Relaxed structures from a DFT study of a free-standing 0.98 nm diameter [111] nanowire of CoSi (P213); 54 atoms per repeat

They can include metastable forms, forms that only their symmetry keeps from distorting, and reference structures, such as a clean host or a free molecule. Many lattices were held, and may come from another functional.

A wire (27 Co and 27 Si atoms), relaxed in PBEsol:
54
Lattice="7.5921 0 0 0 21 0 0 -10.5 18.1865" pbc="T F F"
Si 2.905 3.395 4.598
Si 5.342 6.734 4.67
Si 1.314 5.418 5.176
Co 3.617 5.404 5.238
Co 7.298 3.964 5.894
Co 2.154 7.454 5.882
Co 7.171 6.698 6.021
Co 4.605 3.061 6.132
Si 5.474 5.109 6.556
Co 2.142 3.697 6.698
Co 4.667 7.302 6.742
Si 0.528 8.68 6.786
Si 3.153 1.499 6.956
Si 0.388 2.33 7.244
Si 5.679 9.273 7.178
Si 2.89 5.913 7.285
Si 5.571 1.507 7.566
Si 0.378 5.045 7.641
Si 2.965 8.609 7.633
Si 3.847 3.556 8.23
Co 6.127 3.64 8.211
Si 6.393 7.078 8.208
Co 1.072 7.084 8.34
Co 2.11 2.167 8.834
Co 4.643 5.714 8.815
Co 7.183 9.077 8.839
Co 7.186 1.382 9.112
Co 2.126 4.801 9.119
Co 4.731 8.429 9.143
Co 4.623 1.866 9.67
Si 0.369 3.368 9.731
Co 2.245 8.917 9.705
Co 7.174 5.485 9.764
Si 2.901 6.876 9.787
Si 5.433 4.1 10.3
Si 2.809 0.724 10.434
Si 0.449 7.924 10.557
Si 5.424 6.71 10.671
Si 2.953 3.153 10.758
Si 6.364 1.842 11.22
Co 1.062 1.923 11.231
Co 3.623 5.287 11.188
Si 1.305 5.389 11.228
Co 6.007 8.724 11.18
Si 3.777 8.827 11.347
Co 7.259 3.933 11.963
Co 2.138 7.354 12.004
Co 4.755 3.154 12.111
Co 7.136 6.613 12.153
Co 2.103 3.861 12.692
Co 4.699 7.186 12.694
Si 5.514 5.091 12.904
Si 3.116 5.771 13.375
Si 0.703 5.403 13.62

A wire (27 Co and 27 Si atoms), relaxed in r2SCAN:
54
Lattice="7.5921 0 0 0 21 0 0 -10.5 18.1865" pbc="T F F"
Si 2.893 3.411 4.58
Si 5.333 6.723 4.669
Si 1.317 5.415 5.184
Co 3.612 5.405 5.246
Co 7.299 3.968 5.897
Co 2.15 7.458 5.887
Co 7.162 6.694 6.009
Co 4.596 3.065 6.126
Si 5.471 5.112 6.558
Co 2.147 3.694 6.697
Co 4.661 7.311 6.743
Si 0.518 8.671 6.779
Si 3.172 1.495 6.977
Si 0.386 2.342 7.247
Si 5.689 9.272 7.179
Si 2.891 5.912 7.29
Si 5.57 1.513 7.558
Si 0.379 5.041 7.644
Si 2.955 8.6 7.645
Si 3.849 3.556 8.23
Co 6.127 3.639 8.214
Si 6.396 7.075 8.196
Co 1.075 7.08 8.337
Co 2.106 2.168 8.836
Co 4.644 5.715 8.815
Co 7.192 9.071 8.835
Co 7.181 1.385 9.095
Co 2.126 4.799 9.12
Co 4.739 8.417 9.145
Co 4.618 1.861 9.665
Si 0.367 3.372 9.735
Co 2.253 8.906 9.718
Co 7.174 5.489 9.764
Si 2.902 6.871 9.792
Si 5.434 4.103 10.299
Si 2.811 0.727 10.44
Si 0.445 7.927 10.562
Si 5.421 6.715 10.671
Si 2.952 3.148 10.762
Si 6.371 1.845 11.211
Co 1.061 1.916 11.222
Co 3.626 5.282 11.188
Si 1.309 5.393 11.226
Co 6.004 8.73 11.193
Si 3.779 8.817 11.356
Co 7.268 3.941 11.959
Co 2.126 7.353 12.014
Co 4.768 3.147 12.101
Co 7.129 6.609 12.148
Co 2.104 3.866 12.693
Co 4.693 7.178 12.701
Si 5.502 5.087 12.89
Si 3.118 5.771 13.376
Si 0.73 5.441 13.613

A wire (27 Co and 27 Si atoms, net moment 14.9 μB), relaxed in r2SCAN:
54
Lattice="7.5921 0 0 0 21 0 0 -10.5 18.1865" pbc="T F F"
Si 2.784 3.436 4.573
Si 5.37 6.694 4.636
Si 1.323 5.419 5.154
Co 3.618 5.403 5.229
Co 7.317 3.93 5.845
Co 2.157 7.472 5.853
Co 7.185 6.68 5.997
Co 4.563 3.048 6.073
Si 5.475 5.127 6.544
Co 2.146 3.721 6.741
Co 4.662 7.308 6.713
Si 0.508 8.699 6.766
Si 3.146 1.493 6.957
Si 5.653 9.276 7.167
Si 0.394 2.331 7.258
Si 2.906 5.926 7.288
Si 5.589 1.506 7.52
Si 0.389 5.036 7.618
Si 2.908 8.61 7.643
Si 3.853 3.548 8.227
Co 6.121 3.652 8.176
Si 6.388 7.094 8.182
Co 1.049 7.076 8.318
Co 2.122 2.157 8.842
Co 4.675 5.71 8.837
Co 7.145 9.129 8.864
Co 7.193 1.338 9.095
Co 2.147 4.825 9.141
Co 4.696 8.397 9.116
Co 4.658 1.887 9.642
Si 0.373 3.349 9.724
Co 7.192 5.478 9.747
Co 2.227 8.921 9.737
Si 2.907 6.888 9.784
Si 5.434 4.098 10.283
Si 2.919 0.734 10.511
Si 0.448 7.906 10.551
Si 5.423 6.747 10.693
Si 2.945 3.163 10.755
Si 6.376 1.802 11.215
Co 3.593 5.301 11.231
Co 6.039 8.827 11.17
Co 1.088 1.861 11.26
Si 1.298 5.371 11.255
Si 3.792 8.813 11.342
Co 7.241 3.92 11.929
Co 4.788 3.109 12.083
Co 7.147 6.611 12.148
Co 2.126 7.334 12.077
Co 4.686 7.196 12.747
Co 2.043 3.78 12.805
Si 5.479 5.091 12.864
Si 3.144 5.755 13.454
Si 0.753 5.517 13.659
